Relaxed point defects in GaN (P63mc)

Each is one defect in a periodic cell, named by the atoms that it adds and removes. Nearby atoms may have rearranged, and its site needn't be the most stable one. Unless it was free, the lattice is the bulk crystal's, which may come from another functional.

As in place of one Ga atom (AsGa35N36, charge +1, atomic moments summing to 0.8 μB), loosely relaxed in r2SCAN:
72
Lattice="9.5494 0 0 4.7747 8.27 0 0 0 10.3669" pbc="T T T"
Ga 3.224 1.861 0.013
Ga 6.337 1.852 0.008
Ga 4.786 4.6 0.002
Ga 7.94 4.609 0.011
Ga 11.182 4.612 0.014
Ga 6.374 7.325 0.012
Ga 12.732 7.317 0.009
Ga 9.556 7.353 0.005
N 9.565 1.844 1.946
N 3.191 1.84 1.954
N 6.372 1.839 1.951
N 4.781 4.595 1.95
N 7.963 4.594 1.952
N 11.15 4.595 1.954
N 6.372 7.351 1.952
N 9.555 7.35 1.952
N 12.74 7.351 1.951
Ga 1.63 0.902 2.609
Ga 4.781 0.914 2.598
Ga 7.936 0.904 2.603
Ga 3.194 3.678 2.602
Ga 6.369 3.678 2.599
Ga 9.557 3.714 2.61
Ga 4.781 6.428 2.599
Ga 7.966 6.434 2.599
Ga 11.144 6.435 2.598
N 1.599 0.922 4.547
N 4.781 0.921 4.544
N 7.966 0.922 4.542
N 3.192 3.679 4.547
N 6.373 3.68 4.545
N 9.557 3.68 4.548
N 4.783 6.435 4.545
N 7.965 6.435 4.546
N 11.148 6.435 4.544
Ga 3.195 1.844 5.182
Ga 6.368 1.844 5.178
Ga 9.556 1.841 5.175
Ga 4.782 4.598 5.185
Ga 7.96 4.6 5.184
Ga 11.154 4.6 5.183
Ga 6.373 7.349 5.183
Ga 12.74 7.348 5.178
Ga 9.556 7.354 5.184
N 3.185 1.839 7.137
N 6.363 1.84 7.131
N 9.548 1.834 7.134
N 4.779 4.594 7.137
N 7.961 4.593 7.14
N 11.146 4.592 7.138
N 9.552 7.349 7.135
N 12.736 7.344 7.131
N 6.369 7.35 7.14
Ga 1.598 0.918 7.734
Ga 7.946 0.91 7.727
Ga 9.554 3.676 7.734
Ga 4.776 0.914 7.767
Ga 3.191 3.677 7.769
Ga 6.367 3.675 7.768
Ga 4.777 6.429 7.769
Ga 7.964 6.433 7.767
Ga 11.141 6.432 7.767
N 1.6 0.937 9.73
N 4.775 0.914 9.721
N 7.931 0.903 9.71
N 3.196 3.681 9.724
N 6.375 3.677 9.724
N 9.569 3.664 9.73
N 4.782 6.438 9.725
N 7.966 6.433 9.725
N 11.139 6.43 9.722
As 9.546 1.829 10.36

As in place of one Ga atom (AsGa69N70, charge +2), relaxed in r2SCAN:
140
Lattice="9.5494 5.5134 -5.1835 3.1831 11.0267 5.1835 11.141 -2.7567 5.1835" pbc="T T T"
N 9.551 7.352 -3.355
N 7.96 4.594 -3.235
N 11.14 4.594 -3.238
Ga 6.357 3.667 -2.59
Ga 9.55 3.665 -2.583
Ga 7.918 6.41 -2.593
Ga 11.185 6.409 -2.596
N 7.965 6.435 -0.665
N 11.131 6.436 -0.668
N 9.55 9.176 -0.669
N 1.497 0.973 -0.611
N 6.367 3.675 -0.644
N 9.552 3.672 -0.641
N 12.74 3.675 -0.643
N 15.939 3.675 -0.64
N 14.322 6.431 -0.642
N 12.736 9.19 -0.639
N 11.14 11.943 -0.643
Ga 6.361 1.838 -0.005
Ga 9.543 1.833 -0.009
Ga 12.734 1.837 -0.01
Ga 3.219 1.869 0.014
Ga 4.789 4.602 0.002
Ga 7.96 4.591 -0.006
Ga 11.143 4.593 -0.01
Ga 14.326 4.597 -0.001
Ga 17.475 4.628 0.016
Ga 6.365 7.355 -0.006
Ga 9.549 7.35 0
Ga 12.73 7.353 -0.002
Ga 15.901 7.36 0.001
Ga 7.959 10.11 -0.01
Ga 11.142 10.104 -0.003
Ga 14.33 10.111 0.004
Ga 12.733 12.847 0.001
N 3.184 1.842 1.946
N 6.366 1.838 1.947
N 1.596 4.594 1.946
N 7.959 4.595 1.944
N 11.14 4.598 1.941
N 17.508 4.597 1.949
N 12.728 7.348 1.946
N 6.368 7.353 1.944
N 9.549 7.351 1.942
N 19.097 7.351 1.946
N 7.96 10.106 1.941
N 11.135 10.106 1.945
N 17.51 10.108 1.948
N 15.916 12.867 1.948
N 4.779 -0.918 1.953
N 9.552 1.834 1.959
N 12.728 1.834 1.958
N 15.914 1.837 1.952
N 4.774 4.595 1.95
N 14.322 4.591 1.951
N 15.915 7.348 1.951
N 14.324 10.108 1.956
N 9.545 12.865 1.951
N 12.729 12.866 1.951
Ga 11.14 0.914 2.53
Ga 4.786 0.916 2.595
Ga 7.952 0.922 2.581
Ga 14.326 0.921 2.583
Ga 3.194 3.682 2.605
Ga 6.369 3.678 2.589
Ga 9.551 3.682 2.579
Ga 12.726 3.68 2.581
Ga 15.904 3.672 2.593
Ga 4.778 6.434 2.589
Ga 7.959 6.433 2.584
Ga 11.139 6.433 2.589
Ga 14.318 6.433 2.588
Ga 17.498 6.439 2.601
Ga 20.692 6.482 2.587
Ga 6.373 9.188 2.58
Ga 9.549 9.186 2.589
Ga 12.728 9.187 2.583
Ga 15.917 9.189 2.586
Ga 19.099 9.204 2.591
Ga 7.958 11.938 2.581
Ga 11.138 11.941 2.588
Ga 14.324 11.947 2.586
Ga 17.508 11.946 2.586
Ga 15.928 14.695 2.591
N 7.955 0.919 4.538
N 14.327 0.92 4.538
N 6.37 3.675 4.54
N 9.562 3.658 4.537
N 12.72 3.657 4.537
N 15.917 3.675 4.54
N 4.777 6.434 4.54
N 7.961 6.432 4.537
N 11.14 6.427 4.543
N 14.319 6.425 4.543
N 17.506 6.435 4.543
N 3.183 9.185 4.538
N 6.359 9.207 4.537
N 9.545 9.189 4.543
N 12.728 9.185 4.542
N 15.918 9.186 4.543
N 19.103 9.194 4.541
N 7.935 11.942 4.537
N 11.132 11.943 4.543
N 14.323 11.947 4.542
N 17.512 11.947 4.544
N 20.702 11.964 4.543
N 9.645 -1.784 4.573
N 11.142 0.81 4.572
Ga 14.322 10.106 5.149
As 11.14 -0.918 5.174
Ga 9.503 1.853 5.196
Ga 12.779 1.853 5.197
Ga 7.958 4.596 5.18
Ga 11.141 4.597 5.186
Ga 14.323 4.59 5.179
Ga 6.369 7.349 5.18
Ga 12.729 7.348 5.175
Ga 15.91 7.348 5.175
Ga 9.549 7.35 5.181
Ga 4.765 10.06 5.195
Ga 7.961 10.105 5.186
Ga 11.137 10.106 5.175
Ga 17.508 10.109 5.174
Ga 20.694 10.108 5.183
Ga 22.294 12.819 5.199
Ga 19.098 12.864 5.185
N 11.144 4.598 7.136
N 14.324 4.595 7.131
N 9.55 7.352 7.134
N 12.733 7.357 7.144
N 15.914 7.356 7.143
N 11.146 10.106 7.144
N 14.323 10.108 7.12
N 17.501 10.106 7.142
Ga 12.737 9.192 7.716
Ga 15.91 9.192 7.714
Ga 12.736 3.688 7.778
Ga 11.136 6.436 7.771
Ga 14.324 6.426 7.765
Ga 9.549 9.184 7.771

As in place of one Ga atom (AsGa35N36, charge +2), loosely relaxed in HSE06:
72
Lattice="9.5494 0 0 4.7747 8.27 0 0 0 10.3669" pbc="T T T"
Ga 3.225 1.874 0.02
Ga 6.34 1.874 0.02
Ga 4.781 4.596 0.006
Ga 7.919 4.612 0.019
Ga 11.194 4.61 0.02
Ga 6.362 7.306 0.019
Ga 12.754 7.308 0.02
Ga 9.559 7.354 0.016
N 9.552 1.837 1.822
N 7.956 4.593 1.95
N 6.367 7.346 1.95
N 3.187 1.839 1.951
N 6.368 1.84 1.951
N 4.777 4.592 1.954
N 11.147 4.593 1.951
N 9.553 7.35 1.959
N 12.738 7.347 1.952
Ga 1.637 0.892 2.591
Ga 4.778 0.913 2.607
Ga 7.918 0.893 2.594
Ga 3.192 3.678 2.61
Ga 6.363 3.678 2.61
Ga 9.552 3.724 2.592
Ga 4.778 6.422 2.609
Ga 7.966 6.434 2.606
Ga 11.14 6.434 2.607
N 1.593 0.924 4.523
N 7.971 0.924 4.526
N 9.557 3.672 4.524
N 4.782 0.923 4.552
N 3.19 3.677 4.553
N 6.374 3.678 4.553
N 4.782 6.435 4.553
N 7.965 6.434 4.551
N 11.15 6.434 4.552
Ga 3.192 1.842 5.179
Ga 6.371 1.843 5.18
Ga 9.557 1.841 5.157
Ga 4.781 4.597 5.186
Ga 7.962 4.598 5.179
Ga 11.151 4.597 5.18
Ga 6.373 7.35 5.178
Ga 9.557 7.354 5.184
Ga 12.741 7.35 5.181
N 3.181 1.833 7.147
N 6.375 1.834 7.148
N 9.553 1.837 7.118
N 4.778 4.593 7.139
N 7.966 4.591 7.146
N 11.138 4.591 7.148
N 9.553 7.35 7.139
N 6.369 7.355 7.146
N 12.736 7.356 7.149
Ga 1.588 0.921 7.714
Ga 7.969 0.922 7.718
Ga 9.552 3.667 7.714
Ga 4.778 0.912 7.763
Ga 3.19 3.677 7.764
Ga 6.365 3.678 7.764
Ga 4.778 6.426 7.764
Ga 7.966 6.435 7.761
Ga 11.139 6.435 7.764
N 4.783 0.918 9.727
N 3.191 3.678 9.722
N 6.374 3.68 9.723
N 4.783 6.433 9.722
N 7.969 6.437 9.726
N 11.148 6.437 9.728
N 1.506 0.975 9.758
N 8.061 0.977 9.762
N 9.556 3.568 9.76
As 9.56 1.84 10.358

As in place of one Ga atom (AsGa35N36), loosely relaxed in HSE06:
72
Lattice="9.5494 0 0 4.7747 8.27 0 0 0 10.3669" pbc="T T T"
As 9.559 1.836 0.009
Ga 4.783 4.597 0.019
Ga 9.557 7.353 0.02
N 3.175 1.83 1.939
N 6.379 1.83 1.939
N 7.971 4.588 1.945
N 11.134 4.588 1.941
N 6.37 7.363 1.944
N 12.735 7.363 1.94
N 4.778 4.594 1.964
N 9.552 7.35 1.963
Ga 4.778 0.921 2.591
Ga 3.178 3.67 2.594
Ga 6.378 3.67 2.595
Ga 4.778 6.442 2.594
Ga 7.957 6.43 2.593
Ga 11.148 6.43 2.592
Ga 1.623 0.902 2.683
Ga 7.933 0.902 2.681
N 9.551 1.837 2.733
Ga 9.553 3.71 2.684
N 4.781 0.923 4.54
N 3.191 3.678 4.546
N 6.375 3.676 4.548
N 4.781 6.437 4.546
N 7.962 6.433 4.541
N 11.151 6.434 4.54
N 1.695 0.869 4.635
N 7.87 0.868 4.633
N 9.559 3.789 4.635
Ga 9.556 1.841 4.931
Ga 3.218 1.844 5.207
Ga 6.347 1.842 5.207
Ga 4.782 4.598 5.178
Ga 7.951 4.617 5.207
Ga 11.164 4.619 5.208
Ga 6.383 7.331 5.206
Ga 12.728 7.33 5.207
Ga 9.556 7.353 5.172
N 9.551 1.835 7.015
N 4.778 4.593 7.14
N 9.552 7.349 7.138
N 3.204 1.848 7.156
N 6.35 1.847 7.157
N 7.943 4.602 7.156
N 11.162 4.602 7.157
N 6.369 7.328 7.154
N 12.736 7.327 7.155
Ga 1.574 0.929 7.651
Ga 7.98 0.928 7.653
Ga 9.552 3.648 7.654
Ga 4.777 0.913 7.783
Ga 3.193 3.679 7.782
Ga 6.364 3.678 7.781
Ga 4.778 6.424 7.781
Ga 7.964 6.433 7.783
Ga 11.14 6.433 7.783
N 8.012 0.949 9.629
N 1.553 0.951 9.627
N 9.559 3.616 9.632
N 4.783 0.916 9.739
N 3.194 3.679 9.738
N 6.373 3.679 9.738
N 4.784 6.433 9.737
N 7.969 6.435 9.741
N 11.145 6.436 9.739
Ga 3.185 1.846 10.36
Ga 6.381 1.845 10.36
Ga 7.965 4.587 10.365
Ga 11.151 4.588 10.362
Ga 6.366 7.357 10.363
Ga 12.748 7.357 10.36

As in place of one Ga atom (AsGa35N36, charge +1, atomic moments summing to 0.8 μB), loosely relaxed in HSE06:
72
Lattice="9.5494 0 0 4.7747 8.27 0 0 0 10.3669" pbc="T T T"
Ga 6.336 1.849 0.006
Ga 3.22 1.86 0.013
Ga 4.787 4.601 -0.001
Ga 7.941 4.608 0.013
Ga 11.179 4.609 0.014
Ga 6.373 7.326 0.011
Ga 12.728 7.318 0.005
Ga 9.556 7.352 0.004
N 9.567 1.847 1.948
N 12.739 7.352 1.95
N 3.191 1.841 1.955
N 6.373 1.839 1.951
N 4.781 4.596 1.95
N 7.964 4.593 1.955
N 11.15 4.595 1.956
N 6.371 7.353 1.953
N 9.554 7.351 1.954
Ga 1.63 0.905 2.609
Ga 4.782 0.916 2.598
Ga 7.939 0.906 2.601
Ga 3.194 3.679 2.602
Ga 6.368 3.678 2.599
Ga 9.558 3.712 2.611
Ga 4.78 6.43 2.597
Ga 7.966 6.434 2.599
Ga 11.144 6.436 2.597
N 1.602 0.922 4.548
N 4.783 0.921 4.544
N 7.967 0.923 4.541
N 3.194 3.681 4.548
N 6.376 3.682 4.545
N 4.786 6.435 4.543
N 7.967 6.435 4.547
N 11.149 6.436 4.544
N 9.559 3.681 4.55
Ga 3.198 1.845 5.181
Ga 6.369 1.846 5.175
Ga 9.558 1.841 5.171
Ga 4.785 4.599 5.185
Ga 7.962 4.601 5.185
Ga 11.156 4.601 5.183
Ga 6.374 7.349 5.182
Ga 12.742 7.348 5.175
Ga 9.558 7.354 5.183
N 3.186 1.839 7.137
N 6.361 1.84 7.129
N 9.547 1.832 7.134
N 4.779 4.594 7.139
N 7.961 4.592 7.143
N 11.145 4.591 7.139
N 6.369 7.349 7.141
N 9.551 7.349 7.136
N 12.734 7.341 7.129
Ga 1.599 0.918 7.732
Ga 7.943 0.908 7.723
Ga 9.554 3.675 7.734
Ga 4.776 0.914 7.769
Ga 3.19 3.677 7.771
Ga 6.366 3.674 7.769
Ga 4.776 6.43 7.768
Ga 7.964 6.433 7.771
Ga 11.14 6.431 7.769
N 1.604 0.936 9.728
N 4.772 0.915 9.724
N 7.917 0.897 9.702
N 3.195 3.681 9.728
N 6.377 3.675 9.727
N 9.568 3.663 9.733
N 4.781 6.44 9.727
N 7.964 6.432 9.729
N 11.138 6.426 9.725
As 9.544 1.825 10.356

V in place of one Ga atom (Ga35N36V, charge +2), loosely relaxed in HSE06:
72
Lattice="9.5494 0 0 4.7747 8.27 0 0 0 10.3669" pbc="T T T"
Ga 3.22 1.872 0.019
Ga 6.341 1.869 0.019
Ga 4.784 4.598 0.004
Ga 7.925 4.612 0.019
Ga 11.19 4.608 0.019
Ga 6.367 7.311 0.018
Ga 12.747 7.31 0.018
Ga 9.557 7.354 0.016
N 9.551 1.836 1.794
N 6.368 7.347 1.95
N 3.187 1.84 1.951
N 6.369 1.84 1.952
N 4.778 4.593 1.952
N 7.959 4.593 1.951
N 11.147 4.591 1.951
N 9.553 7.35 1.961
N 12.738 7.346 1.95
Ga 1.638 0.893 2.59
Ga 4.778 0.913 2.606
Ga 7.917 0.891 2.592
Ga 3.194 3.679 2.609
Ga 6.363 3.679 2.609
Ga 9.553 3.723 2.591
Ga 4.779 6.423 2.608
Ga 7.966 6.434 2.606
Ga 11.14 6.433 2.605
N 1.595 0.924 4.523
N 7.969 0.924 4.525
N 9.557 3.673 4.525
N 4.783 0.922 4.551
N 3.191 3.678 4.552
N 6.376 3.679 4.552
N 4.784 6.436 4.551
N 7.966 6.435 4.551
N 11.149 6.435 4.55
Ga 3.193 1.844 5.179
Ga 6.371 1.844 5.18
Ga 9.556 1.839 5.154
Ga 4.783 4.597 5.186
Ga 7.962 4.598 5.182
Ga 11.153 4.598 5.18
Ga 12.742 7.349 5.179
Ga 6.373 7.351 5.181
Ga 9.557 7.354 5.188
N 3.182 1.834 7.146
N 6.372 1.835 7.147
N 9.551 1.835 7.119
N 4.778 4.593 7.139
N 7.967 4.59 7.15
N 11.14 4.59 7.146
N 6.37 7.356 7.148
N 9.552 7.35 7.142
N 12.735 7.353 7.146
Ga 1.592 0.922 7.719
Ga 7.962 0.918 7.718
Ga 9.555 3.668 7.719
Ga 4.777 0.913 7.765
Ga 3.191 3.677 7.766
Ga 6.365 3.677 7.766
Ga 4.778 6.427 7.765
Ga 7.966 6.434 7.767
Ga 11.139 6.433 7.765
N 4.78 0.92 9.73
N 3.193 3.679 9.724
N 6.377 3.678 9.724
N 4.784 6.438 9.724
N 7.969 6.436 9.729
N 11.145 6.433 9.729
N 1.508 0.987 9.766
N 8.046 0.97 9.766
N 9.567 3.565 9.766
V 9.549 1.835 10.348

V in place of one Ga atom (Ga35N36V, charge +1, atomic moments summing to 1 μB), loosely relaxed in HSE06:
72
Lattice="9.5494 0 0 4.7747 8.27 0 0 0 10.3669" pbc="T T T"
Ga 3.204 1.857 0.01
Ga 6.354 1.852 0.011
Ga 4.786 4.599 0.001
Ga 7.944 4.608 0.011
Ga 11.169 4.601 0.01
Ga 6.373 7.328 0.01
Ga 12.739 7.33 0.01
Ga 9.557 7.354 0.009
N 9.551 1.837 1.872
N 3.186 1.838 1.954
N 6.366 1.838 1.954
N 4.779 4.594 1.952
N 7.96 4.593 1.953
N 11.146 4.592 1.953
N 6.369 7.349 1.952
N 9.552 7.35 1.958
N 12.735 7.346 1.953
Ga 1.609 0.909 2.588
Ga 4.776 0.916 2.6
Ga 7.943 0.907 2.587
Ga 3.19 3.677 2.6
Ga 6.365 3.676 2.601
Ga 9.552 3.691 2.589
Ga 4.777 6.427 2.6
Ga 7.964 6.432 2.599
Ga 11.141 6.431 2.6
N 1.596 0.924 4.535
N 4.782 0.921 4.549
N 7.967 0.922 4.532
N 3.192 3.679 4.548
N 6.376 3.679 4.549
N 9.557 3.674 4.536
N 4.784 6.436 4.548
N 7.966 6.435 4.548
N 11.148 6.435 4.548
Ga 3.192 1.843 5.178
Ga 6.373 1.842 5.179
Ga 9.555 1.839 5.17
Ga 4.783 4.597 5.185
Ga 7.965 4.597 5.182
Ga 11.151 4.597 5.179
Ga 6.374 7.353 5.18
Ga 9.557 7.354 5.187
Ga 12.741 7.352 5.178
N 3.185 1.837 7.138
N 6.369 1.836 7.141
N 9.551 1.835 7.134
N 4.779 4.594 7.138
N 7.963 4.592 7.142
N 11.144 4.592 7.139
N 9.553 7.35 7.141
N 12.735 7.349 7.14
N 6.37 7.352 7.141
Ga 1.599 0.919 7.746
Ga 7.956 0.914 7.739
Ga 9.555 3.677 7.747
Ga 4.776 0.916 7.77
Ga 3.189 3.676 7.772
Ga 6.367 3.676 7.771
Ga 4.779 6.429 7.77
Ga 7.964 6.432 7.77
Ga 11.142 6.43 7.77
N 4.78 0.922 9.73
N 7.997 0.941 9.748
N 1.565 0.953 9.739
N 9.566 3.632 9.739
N 3.196 3.681 9.728
N 6.378 3.677 9.728
N 4.783 6.44 9.727
N 7.969 6.436 9.727
N 11.147 6.432 9.73
V 9.552 1.836 10.336

V in place of one Ga atom (Ga35N36V, atomic moments summing to 1.9 μB), relaxed in HSE06:
72
Lattice="9.5494 0 0 4.7747 8.27 0 0 0 10.3669" pbc="T T T"
Ga 3.197 1.839 0.002
Ga 6.364 1.839 0.002
Ga 11.151 4.602 0.001
Ga 6.382 7.348 -0.001
Ga 12.733 7.345 0.002
N 9.553 7.35 1.95
N 3.186 1.837 1.956
N 6.369 1.836 1.956
N 9.551 1.836 1.967
N 4.779 4.594 1.951
N 7.961 4.594 1.953
N 11.144 4.592 1.955
N 6.37 7.349 1.953
N 12.735 7.35 1.956
Ga 1.592 0.919 2.595
Ga 4.777 0.917 2.59
Ga 7.963 0.919 2.598
Ga 3.188 3.676 2.591
Ga 6.37 3.675 2.591
Ga 9.552 3.672 2.595
Ga 4.779 6.431 2.591
Ga 7.962 6.432 2.59
Ga 11.143 6.431 2.59
N 4.782 0.92 4.542
N 3.193 3.68 4.543
N 6.374 3.679 4.543
N 4.783 6.434 4.543
N 7.967 6.436 4.542
N 11.148 6.435 4.542
N 1.601 0.922 4.552
N 7.964 0.921 4.554
N 9.558 3.679 4.552
Ga 3.194 1.842 5.18
Ga 6.371 1.842 5.18
Ga 9.557 1.84 5.187
Ga 4.783 4.597 5.183
Ga 7.964 4.599 5.18
Ga 11.151 4.598 5.18
Ga 6.374 7.352 5.18
Ga 9.557 7.354 5.182
Ga 12.74 7.35 5.18
N 3.19 1.839 7.132
N 6.366 1.839 7.133
N 4.779 4.594 7.137
N 7.957 4.595 7.132
N 11.148 4.595 7.132
N 6.37 7.346 7.133
N 9.553 7.35 7.136
N 12.736 7.345 7.133
N 9.551 1.836 7.152
Ga 1.607 0.911 7.767
Ga 4.778 0.918 7.773
Ga 7.948 0.91 7.766
Ga 3.187 3.675 7.775
Ga 6.37 3.675 7.775
Ga 9.553 3.688 7.768
Ga 4.779 6.432 7.775
Ga 7.962 6.431 7.774
Ga 11.144 6.43 7.774
N 1.627 0.909 9.717
N 4.781 0.923 9.727
N 7.935 0.904 9.719
N 3.192 3.678 9.729
N 6.376 3.678 9.73
N 9.56 3.708 9.717
N 4.784 6.437 9.73
N 7.966 6.435 9.725
N 11.148 6.433 9.728
V 9.55 1.835 10.332
Ga 4.783 4.598 10.364
Ga 7.965 4.606 10.366
Ga 9.556 7.354 10.362

Ti in place of one Ga atom (Ga35N36Ti, charge +1), loosely relaxed in r2SCAN:
72
Lattice="9.5494 0 0 4.7747 8.27 0 0 0 10.3669" pbc="T T T"
Ga 3.216 1.857 0.01
Ga 6.347 1.854 0.011
Ga 4.784 4.598 0.002
Ga 7.944 4.613 0.008
Ga 11.174 4.61 0.01
Ga 6.378 7.326 0.009
Ga 12.737 7.323 0.011
Ga 9.557 7.353 0.007
N 9.551 1.836 1.911
N 3.189 1.838 1.954
N 6.367 1.838 1.954
N 4.779 4.593 1.951
N 7.959 4.595 1.951
N 11.147 4.594 1.953
N 6.37 7.347 1.951
N 9.553 7.35 1.955
N 12.737 7.346 1.954
Ga 1.618 0.905 2.597
Ga 4.778 0.914 2.601
Ga 7.938 0.904 2.599
Ga 3.191 3.677 2.599
Ga 6.366 3.677 2.599
Ga 9.553 3.7 2.597
Ga 4.779 6.426 2.599
Ga 7.965 6.433 2.6
Ga 11.141 6.432 2.6
N 1.594 0.923 4.54
N 4.781 0.921 4.548
N 7.967 0.923 4.541
N 3.19 3.678 4.547
N 6.373 3.678 4.547
N 9.556 3.674 4.54
N 4.781 6.435 4.547
N 7.965 6.435 4.548
N 11.148 6.435 4.548
Ga 3.191 1.843 5.18
Ga 6.37 1.843 5.181
Ga 9.555 1.84 5.181
Ga 4.781 4.597 5.184
Ga 7.962 4.598 5.181
Ga 11.15 4.598 5.181
Ga 6.372 7.351 5.181
Ga 9.556 7.354 5.186
Ga 12.739 7.35 5.181
N 3.188 1.838 7.137
N 6.367 1.838 7.138
N 9.552 1.835 7.144
N 4.779 4.593 7.136
N 7.961 4.594 7.138
N 11.146 4.593 7.137
N 6.37 7.35 7.138
N 12.736 7.348 7.138
N 9.553 7.35 7.138
Ga 1.604 0.914 7.743
Ga 7.95 0.912 7.74
Ga 9.554 3.683 7.742
Ga 4.777 0.915 7.768
Ga 3.191 3.677 7.769
Ga 6.367 3.677 7.77
Ga 4.779 6.428 7.769
Ga 7.964 6.433 7.768
Ga 11.142 6.432 7.768
N 1.602 0.931 9.73
N 4.782 0.918 9.726
N 7.96 0.919 9.731
N 3.194 3.68 9.724
N 6.376 3.678 9.725
N 9.566 3.674 9.729
N 4.784 6.437 9.725
N 7.97 6.436 9.723
N 11.145 6.435 9.724
Ti 9.551 1.836 10.339

Ti in place of one Ga atom (Ga35N36Ti, atomic moments summing to 0.9 μB), loosely relaxed in r2SCAN:
72
Lattice="9.5494 0 0 4.7747 8.27 0 0 0 10.3669" pbc="T T T"
Ga 3.207 1.846 0.007
Ga 6.35 1.843 0.01
Ga 4.79 4.606 -0.001
Ga 7.974 4.604 0
Ga 11.157 4.605 0.006
Ga 12.727 7.334 0.008
Ga 9.557 7.355 0
N 4.779 4.593 1.95
N 3.183 1.835 1.96
N 6.36 1.835 1.961
N 9.538 1.822 1.979
N 7.961 4.591 1.952
N 11.14 4.586 1.959
N 6.372 7.347 1.951
N 9.552 7.349 1.953
N 12.729 7.342 1.959
Ga 1.586 0.914 2.594
Ga 4.771 0.915 2.596
Ga 7.95 0.91 2.605
Ga 3.187 3.674 2.591
Ga 6.368 3.674 2.591
Ga 9.546 3.66 2.592
Ga 4.778 6.43 2.589
Ga 7.963 6.429 2.589
Ga 11.138 6.424 2.593
N 4.783 0.919 4.546
N 3.195 3.681 4.54
N 6.374 3.679 4.542
N 4.783 6.436 4.54
N 7.967 6.436 4.54
N 11.147 6.436 4.543
N 1.602 0.921 4.552
N 7.961 0.919 4.557
N 9.559 3.679 4.553
Ga 3.194 1.845 5.179
Ga 6.37 1.843 5.184
Ga 9.556 1.839 5.188
Ga 4.783 4.599 5.183
Ga 7.964 4.599 5.18
Ga 11.153 4.599 5.178
Ga 12.74 7.349 5.183
Ga 6.374 7.352 5.179
Ga 9.557 7.353 5.187
N 3.197 1.844 7.126
N 6.366 1.841 7.135
N 4.782 4.597 7.135
N 7.957 4.598 7.128
N 11.155 4.599 7.126
N 6.373 7.345 7.128
N 12.736 7.346 7.133
N 9.555 7.352 7.139
N 9.553 1.836 7.156
Ga 1.617 0.911 7.758
Ga 4.778 0.92 7.779
Ga 7.946 0.909 7.767
Ga 3.191 3.678 7.776
Ga 6.372 3.677 7.776
Ga 9.557 3.696 7.757
Ga 4.78 6.435 7.774
Ga 7.964 6.432 7.776
Ga 11.145 6.43 7.778
N 1.664 0.915 9.698
N 4.78 0.923 9.73
N 7.89 0.883 9.723
N 3.202 3.686 9.731
N 6.381 3.68 9.731
N 9.579 3.735 9.693
N 4.786 6.446 9.729
N 7.966 6.435 9.727
N 11.146 6.431 9.729
Ti 9.532 1.82 10.305
Ga 6.386 7.358 10.365

Ti in place of one Ga atom (Ga35N36Ti, charge +1), loosely relaxed in HSE06:
72
Lattice="9.5494 0 0 4.7747 8.27 0 0 0 10.3669" pbc="T T T"
Ga 3.211 1.854 0.008
Ga 6.349 1.852 0.009
Ga 4.784 4.599 0.001
Ga 7.946 4.612 0.008
Ga 11.169 4.608 0.008
Ga 6.378 7.329 0.007
Ga 12.736 7.326 0.008
Ga 9.557 7.354 0.004
N 9.55 1.836 1.9
N 3.186 1.837 1.953
N 6.369 1.837 1.953
N 4.778 4.593 1.952
N 7.961 4.593 1.953
N 11.145 4.592 1.953
N 6.37 7.35 1.952
N 9.552 7.35 1.953
N 12.736 7.349 1.953
Ga 1.614 0.907 2.598
Ga 4.777 0.915 2.597
Ga 7.94 0.906 2.6
Ga 3.19 3.676 2.598
Ga 6.366 3.677 2.598
Ga 9.553 3.697 2.599
Ga 4.779 6.427 2.597
Ga 7.964 6.433 2.598
Ga 11.141 6.432 2.597
N 1.598 0.923 4.542
N 4.782 0.921 4.545
N 7.967 0.922 4.543
N 3.193 3.679 4.546
N 6.375 3.679 4.546
N 9.557 3.676 4.543
N 4.784 6.435 4.545
N 7.966 6.435 4.546
N 11.149 6.435 4.545
Ga 3.194 1.844 5.179
Ga 6.37 1.844 5.179
Ga 9.557 1.84 5.176
Ga 4.783 4.597 5.184
Ga 7.962 4.599 5.181
Ga 11.153 4.598 5.18
Ga 12.741 7.348 5.179
Ga 6.374 7.35 5.181
Ga 9.557 7.354 5.184
N 3.186 1.837 7.137
N 6.369 1.837 7.138
N 9.551 1.835 7.144
N 4.778 4.594 7.139
N 7.962 4.593 7.141
N 11.145 4.593 7.137
N 9.553 7.35 7.138
N 12.735 7.348 7.137
N 6.37 7.35 7.139
Ga 1.604 0.914 7.744
Ga 7.95 0.911 7.742
Ga 9.555 3.684 7.745
Ga 4.777 0.915 7.767
Ga 3.189 3.676 7.77
Ga 6.368 3.676 7.77
Ga 4.778 6.429 7.769
Ga 7.964 6.433 7.77
Ga 11.142 6.431 7.769
N 1.584 0.938 9.736
N 4.78 0.921 9.726
N 7.975 0.928 9.737
N 3.193 3.68 9.727
N 6.378 3.678 9.727
N 9.563 3.655 9.736
N 4.784 6.439 9.727
N 7.968 6.436 9.726
N 11.147 6.433 9.727
Ti 9.55 1.834 10.344
